Relaxed crystal structures

KAg4AsO4 (F-43m), relaxed in r2SCAN:
{"group": "F-43m", "cell": {"a": 8.751}, "sites": [["K", "4a", 0, 0, 0], ["Ag", "16e", 0.6402, 0.6402, 0.6402], ["As", "4c", 0.25, 0.25, 0.25], ["O", "16e", 0.3625, 0.3625, 0.3625]]}

Ag5AsO4 (I-4), relaxed in r2SCAN:
{"group": "I-4", "cell": {"a": 6.084, "c": 8.249}, "sites": [["Ag", "2c", 0, 0.5, 0.25], ["As", "2a", 0, 0, 0], ["O", "8g", 0.1524, 0.171, 0.1196], ["Ag", "8g", 0.2341, 0.0397, 0.3863]]}

AgAsO3 (C2/m), relaxed in r2SCAN:
{"group": "C2/m", "cell": {"a": 4.85, "b": 8.555, "c": 5.971, "beta": 100.97}, "sites": [["Ag", "4h", 0, 0.1572, 0.5], ["As", "4g", 0, 0.3367, 0], ["O", "4i", 0.6641, 0, 0.1764], ["O", "8j", 0.2293, 0.1925, 0.1773]]}

AgAsO3 (C2/m), relaxed in r2SCAN:
{"group": "C2/m", "cell": {"a": 4.893, "b": 8.459, "c": 6.2, "beta": 98.66}, "sites": [["Ag", "4h", 0, 0.1653, 0.5], ["As", "4g", 0, 0.3389, 0], ["O", "4i", 0.4165, 0, 0.1726], ["O", "8j", 0.8464, 0.1895, 0.1638]]}

AgAsO3 (P-1), relaxed in PBEsol:
{"group": "P-1", "cell": {"a": 4.933, "b": 4.924, "c": 6.134, "alpha": 97.45, "beta": 103.96, "gamma": 119.12}, "sites": [["Ag", "2i", 0.2559, 0.3151, 0.0763], ["As", "2i", 0.1723, 0.8324, 0.5029], ["O", "2i", 0.0236, 0.4255, 0.3171], ["O", "2i", 0.203, 0.1891, 0.6843], ["O", "2i", 0.4065, 0.0431, 0.3179]]}

KAgO (Cmcm), relaxed in r2SCAN:
{"group": "Cmcm", "cell": {"a": 5.045, "b": 10.699, "c": 5.468}, "sites": [["Ag", "4a", 0, 0, 0], ["O", "4c", 0, 0.1435, 0.25], ["K", "4c", 0, 0.7122, 0.25]]}

KAgO (Cmc21), relaxed in PBEsol:
{"group": "Cmc2_1", "cell": {"a": 4.93, "b": 10.774, "c": 5.53}, "sites": [["K", "4a", 0, 0.2065, 0], ["Ag", "4a", 0, 0.4977, 0.351], ["O", "4a", 0, 0.3614, 0.6062]]}

KAgO (Cmc21), relaxed in r2SCAN:
{"group": "Cmc2_1", "cell": {"a": 4.941, "b": 10.827, "c": 5.557}, "sites": [["K", "4a", 0, 0.2088, 0], ["Ag", "4a", 0, 0.4974, 0.3439], ["O", "4a", 0, 0.3606, 0.5996]]}

AgAsO3 (R-3), relaxed in r2SCANh:
{"group": "R-3", "cell": {"a": 4.88, "c": 17.178}, "sites": [["Ag", "6c", 0, 0, 0.3553], ["As", "6c", 0, 0, 0.1645], ["O", "18f", 0.3301, 0.0493, 0.2266]]}
